Relaxed crystal structures

Zr2Mn5Sn3 (Pmm2), relaxed in r2SCAN:
{"group": "Pmm2", "cell": {"a": 3.783, "b": 3.81, "c": 14.127}, "sites": [["Zr", "1a", 0, 0, 0], ["Zr", "1a", 0, 0, 0.3698], ["Mn", "1b", 0, 0.5, 0.1774], ["Mn", "1c", 0.5, 0, 0.1914], ["Mn", "1d", 0.5, 0.5, 0.0637], ["Mn", "1d", 0.5, 0.5, 0.3048], ["Mn", "1d", 0.5, 0.5, 0.6854], ["Sn", "1a", 0, 0, 0.6127], ["Sn", "1d", 0.5, 0.5, 0.4895], ["Sn", "1d", 0.5, 0.5, 0.8771]]}

Zr2Mn5Sn3 (I4/mmm), relaxed in r2SCAN:
{"group": "I4/mmm", "cell": {"a": 4.12, "c": 22.224}, "sites": [["Sn", "2a", 0, 0, 0], ["Mn", "2b", 0, 0, 0.5], ["Mn", "8g", 0, 0.5, 0.0879], ["Zr", "4e", 0, 0, 0.1948], ["Sn", "4e", 0, 0, 0.3282]]}

Zr2Mn5Sn3 (P3m1), relaxed in r2SCAN:
{"group": "P3m1", "cell": {"a": 9.06, "c": 7.806}, "sites": [["Zr", "3d", 0.4729, 0.5271, 0.25], ["Zr", "3d", 0.506, 0.494, 0.7833], ["Mn", "3d", 0.1032, 0.8968, 0.211], ["Mn", "3d", 0.8573, 0.1427, 0.7047], ["Sn", "3d", 0.1764, 0.8236, 0.5279], ["Mn", "3d", 0.1714, 0.8286, 0.9008], ["Sn", "3d", 0.8112, 0.1888, 0.042], ["Mn", "3d", 0.8259, 0.1741, 0.3896], ["Mn", "1b", "1/3", "2/3", 0.6436], ["Sn", "1b", "1/3", "2/3", 0.9944], ["Mn", "1c", "2/3", "1/3", 0.2285], ["Sn", "1c", "2/3", "1/3", 0.5666], ["Sn", "1a", 0, 0, 0.9077], ["Mn", "1a", 0, 0, 0.4902]]}

Zr2Mn5Sn3 (Cm), relaxed in r2SCAN:
{"group": "Cm", "cell": {"a": 7.844, "b": 4.485, "c": 11.008, "beta": 92.04}, "sites": [["Zr", "2a", 0, 0, 0], ["Zr", "2a", 0.3491, 0, 0.3369], ["Mn", "2a", 0.0003, 0, 0.7355], ["Mn", "2a", 0.0093, 0, 0.2403], ["Mn", "2a", 0.3548, 0, 0.615], ["Mn", "2a", 0.6601, 0, 0.7987], ["Mn", "2a", 0.6944, 0, 0.5658], ["Sn", "2a", 0.026, 0, 0.4839], ["Sn", "2a", 0.3297, 0, 0.8652], ["Sn", "2a", 0.6735, 0, 0.1697]]}

Zr2Mn5Sn3 (Pmn21), relaxed in r2SCAN:
{"group": "Pmn2_1", "cell": {"a": 4.097, "b": 10.784, "c": 8.602}, "sites": [["Zr", "2a", 0, 0.1946, 0.67], ["Zr", "2a", 0, 0.839, 0.8479], ["Mn", "2a", 0, 0.2511, 0.107], ["Mn", "2a", 0, 0.9625, 0.4619], ["Sn", "2a", 0, 0.004, 0.1556], ["Sn", "2a", 0, 0.3757, 0.3981], ["Sn", "2a", 0, 0.7233, 0.3967], ["Mn", "2a", 0, 0.5837, 0.1315], ["Mn", "2a", 0, 0.5786, 0.6523], ["Mn", "2a", 0, 0.441, 0.8908]]}

Zr2Mn5Sn3 (I4/mmm), relaxed in r2SCAN:
{"group": "I4/mmm", "cell": {"a": 4.064, "c": 23.091}, "sites": [["Mn", "2a", 0, 0, 0], ["Sn", "2b", 0, 0, 0.5], ["Mn", "8g", 0, 0.5, 0.0887], ["Zr", "4e", 0, 0, 0.2001], ["Sn", "4e", 0, 0, 0.3273]]}

Zr2Mn5Sn3 (P4mm), relaxed in r2SCAN:
{"group": "P4mm", "cell": {"a": 4.091, "c": 11.37}, "sites": [["Sn", "1a", 0, 0, 0.003], ["Mn", "1b", 0.5, 0.5, 1.0058], ["Mn", "2c", 0.5, 0, 0.1777], ["Sn", "1b", 0.5, 0.5, 0.3443], ["Zr", "1a", 0, 0, 0.3932], ["Zr", "1b", 0.5, 0.5, 0.6038], ["Sn", "1a", 0, 0, 0.6521], ["Mn", "2c", 0.5, 0, 0.8238]]}

Zr2Mn5Sn3 (I4/mmm), relaxed in r2SCAN:
{"group": "I4/mmm", "cell": {"a": 4.1, "c": 45.223}, "sites": [["Mn", "4c", 0, 0.5, 0], ["Sn", "4e", 0, 0, 0.0452], ["Mn", "4e", 0, 0, 0.4546], ["Mn", "8g", 0, 0.5, 0.089], ["Sn", "4e", 0, 0, 0.3693], ["Zr", "4e", 0, 0, 0.1428], ["Zr", "4e", 0, 0, 0.3041], ["Sn", "4e", 0, 0, 0.2083], ["Mn", "4d", 0, 0.5, 0.25]]}

Zr2Mn5Sn3 (I4/mmm), relaxed in r2SCAN:
{"group": "I4/mmm", "cell": {"a": 4.09, "c": 181.109}, "sites": [["Mn", "4c", 0, 0.5, 0], ["Mn", "4d", 0, 0.5, 0.25], ["Mn", "8g", 0, 0.5, 0.0221], ["Mn", "8g", 0, 0.5, 0.0447], ["Mn", "8g", 0, 0.5, 0.0665], ["Mn", "8g", 0, 0.5, 0.0884], ["Mn", "8g", 0, 0.5, 0.1287], ["Mn", "8g", 0, 0.5, 0.1691], ["Mn", "8g", 0, 0.5, 0.2095], ["Mn", "4e", 0, 0, 0.4889], ["Mn", "4e", 0, 0, 0.4666], ["Mn", "4e", 0, 0, 0.4444], ["Mn", "4e", 0, 0, 0.4224], ["Sn", "4e", 0, 0, 0.0108], ["Sn", "4e", 0, 0, 0.0334], ["Sn", "4e", 0, 0, 0.056], ["Sn", "4e", 0, 0, 0.0775], ["Sn", "4e", 0, 0, 0.4012], ["Zr", "4e", 0, 0, 0.1019], ["Zr", "4e", 0, 0, 0.3849], ["Sn", "4e", 0, 0, 0.1183], ["Sn", "4e", 0, 0, 0.3608], ["Zr", "4e", 0, 0, 0.1424], ["Zr", "4e", 0, 0, 0.3445], ["Sn", "4e", 0, 0, 0.1587], ["Sn", "4e", 0, 0, 0.3205], ["Zr", "4e", 0, 0, 0.1828], ["Zr", "4e", 0, 0, 0.3042], ["Sn", "4e", 0, 0, 0.1991], ["Sn", "4e", 0, 0, 0.2801], ["Zr", "4e", 0, 0, 0.2233], ["Zr", "4e", 0, 0, 0.2638], ["Sn", "4e", 0, 0, 0.2396]]}

Zr2Mn5Sn3 (P4/nmm), relaxed in r2SCAN:
{"group": "P4/nmm", "origin": 1, "cell": {"a": 4.097, "c": 22.385}, "sites": [["Mn", "2a", 0, 0, 0], ["Mn", "2b", 0, 0, 0.5], ["Mn", "4f", 0, 0, 0.1738], ["Sn", "2c", 0, 0.5, 0.0856], ["Mn", "2c", 0, 0.5, 0.9108], ["Sn", "2c", 0, 0.5, 0.7421], ["Zr", "2c", 0, 0.5, 0.2833], ["Zr", "2c", 0, 0.5, 0.6102], ["Sn", "2c", 0, 0.5, 0.4156]]}

Zr2Mn5Sn3 (P4mm), relaxed in r2SCAN:
{"group": "P4mm", "cell": {"a": 4.133, "c": 11.512}, "sites": [["Sn", "1a", 0, 0, 0], ["Zr", "1b", 0.5, 0.5, -0.0071], ["Mn", "2c", 0.5, 0, 0.1825], ["Sn", "1b", 0.5, 0.5, 0.3512], ["Zr", "1a", 0, 0, 0.3787], ["Mn", "1b", 0.5, 0.5, 0.6082], ["Sn", "1a", 0, 0, 0.6307], ["Mn", "2c", 0.5, 0, 0.7967]]}

Zr2Mn5Sn3 (R3m), relaxed in r2SCAN:
{"group": "R3m", "cell": {"a": 9.293, "c": 22.423}, "sites": [["Sn", "3a", 0, 0, 0], ["Sn", "3a", 0, 0, 0.4975], ["Zr", "9b", 0.1489, 0.8511, 0.073], ["Zr", "9b", 0.8517, 0.1483, 0.9288], ["Sn", "9b", 0.8237, 0.1763, 0.1706], ["Sn", "9b", 0.1673, 0.8327, 0.3333], ["Sn", "3a", 0, 0, 0.1718], ["Mn", "3a", 0, 0, 0.8209], ["Mn", "9b", 0.767, 0.233, 0.0584], ["Mn", "9b", 0.232, 0.768, 0.9436], ["Mn", "3a", 0, 0, 0.3765], ["Mn", "3a", 0, 0, 0.6206], ["Mn", "9b", 0.4965, 0.5035, 0.1265], ["Mn", "9b", 0.5074, 0.4926, 0.8743]]}

ZrMnSn (Pnma), relaxed in r2SCAN:
{"group": "Pnma", "cell": {"a": 6.936, "b": 4.201, "c": 8.294}, "sites": [["Zr", "4c", 0.0254, 0.25, 0.6785], ["Mn", "4c", 0.1528, 0.25, 0.0641], ["Sn", "4c", 0.7672, 0.25, 0.1247]]}
